Relaxed structures: Zr2As

A uniaxial stress strained Zr2As along [001]. Positive strain is tensile. The atoms and the rest of the lattice relaxed, so that the only stress is the imposed one.

Zr2As (I4/mmm), -2% uniaxial strain along [001], relaxed in r2SCAN:
{"group": "I4/mmm", "cell": {"a": 3.964, "c": 14.918}, "sites": [["As", "4e", 0, 0, 0.3614], ["Zr", "4c", 0, 0.5, 0], ["Zr", "4e", 0, 0, 0.1779]]}

Zr2As (I4/mmm), -2% uniaxial strain along [001], relaxed in PBEsol:
{"group": "I4/mmm", "cell": {"a": 3.924, "c": 14.745}, "sites": [["As", "4e", 0, 0, 0.3615], ["Zr", "4c", 0, 0.5, 0], ["Zr", "4e", 0, 0, 0.1776]]}

Zr2As (I4/mmm), -2% uniaxial strain along [001], relaxed in HSE06:
{"group": "I4/mmm", "cell": {"a": 3.948, "c": 14.867}, "sites": [["As", "4e", 0, 0, 0.3622], ["Zr", "4c", 0, 0.5, 0], ["Zr", "4e", 0, 0, 0.1785]]}

Zr2As (I4/mmm), -1% uniaxial strain along [001], relaxed in r2SCAN:
{"group": "I4/mmm", "cell": {"a": 3.953, "c": 15.07}, "sites": [["As", "4e", 0, 0, 0.3617], ["Zr", "4c", 0, 0.5, 0], ["Zr", "4e", 0, 0, 0.1786]]}

Zr2As (I4/mmm), -1% uniaxial strain along [001], relaxed in PBEsol:
{"group": "I4/mmm", "cell": {"a": 3.914, "c": 14.895}, "sites": [["As", "4e", 0, 0, 0.3617], ["Zr", "4c", 0, 0.5, 0], ["Zr", "4e", 0, 0, 0.1782]]}

Zr2As (I4/mmm), -1% uniaxial strain along [001], relaxed in HSE06:
{"group": "I4/mmm", "cell": {"a": 3.937, "c": 15.019}, "sites": [["As", "4e", 0, 0, 0.3624], ["Zr", "4c", 0, 0.5, 0], ["Zr", "4e", 0, 0, 0.1792]]}

Zr2As (I4/mmm), +1% uniaxial strain along [001], relaxed in r2SCAN:
{"group": "I4/mmm", "cell": {"a": 3.933, "c": 15.375}, "sites": [["As", "4e", 0, 0, 0.3624], ["Zr", "4c", 0, 0.5, 0], ["Zr", "4e", 0, 0, 0.18]]}

Zr2As (I4/mmm), +1% uniaxial strain along [001], relaxed in PBEsol:
{"group": "I4/mmm", "cell": {"a": 3.894, "c": 15.196}, "sites": [["As", "4e", 0, 0, 0.3623], ["Zr", "4c", 0, 0.5, 0], ["Zr", "4e", 0, 0, 0.1795]]}

Zr2As (I4/mmm), +1% uniaxial strain along [001], relaxed in HSE06:
{"group": "I4/mmm", "cell": {"a": 3.919, "c": 15.322}, "sites": [["As", "4e", 0, 0, 0.3629], ["Zr", "4c", 0, 0.5, 0], ["Zr", "4e", 0, 0, 0.1803]]}

Zr2As (I4/mmm), +2% uniaxial strain along [001], relaxed in r2SCAN:
{"group": "I4/mmm", "cell": {"a": 3.924, "c": 15.527}, "sites": [["As", "4e", 0, 0, 0.3628], ["Zr", "4c", 0, 0.5, 0], ["Zr", "4e", 0, 0, 0.1806]]}

Zr2As (I4/mmm), +2% uniaxial strain along [001], relaxed in PBEsol:
{"group": "I4/mmm", "cell": {"a": 3.885, "c": 15.346}, "sites": [["As", "4e", 0, 0, 0.3627], ["Zr", "4c", 0, 0.5, 0], ["Zr", "4e", 0, 0, 0.1801]]}

Zr2As (I4/mmm), +2% uniaxial strain along [001], relaxed in HSE06:
{"group": "I4/mmm", "cell": {"a": 3.911, "c": 15.474}, "sites": [["As", "4e", 0, 0, 0.3632], ["Zr", "4c", 0, 0.5, 0], ["Zr", "4e", 0, 0, 0.1807]]}

Zr2As (I4/mmm), +2% uniaxial strain along [001], other dimensions held, relaxed in r2SCAN:
{"group": "I4/mmm", "cell": {"a": 3.943, "c": 15.527}, "sites": [["As", "4e", 0, 0, 0.3627], ["Zr", "4c", 0, 0.5, 0], ["Zr", "4e", 0, 0, 0.1803]]}

Zr2As (I4/mmm), +2% uniaxial strain along [001], other dimensions held, relaxed in PBEsol:
{"group": "I4/mmm", "cell": {"a": 3.904, "c": 15.346}, "sites": [["As", "4e", 0, 0, 0.3626], ["Zr", "4c", 0, 0.5, 0], ["Zr", "4e", 0, 0, 0.1799]]}

Zr2As (I4/mmm), +2% uniaxial strain along [001], other dimensions held, relaxed in HSE06:
{"group": "I4/mmm", "cell": {"a": 3.928, "c": 15.474}, "sites": [["As", "4e", 0, 0, 0.3632], ["Zr", "4c", 0, 0.5, 0], ["Zr", "4e", 0, 0, 0.1806]]}
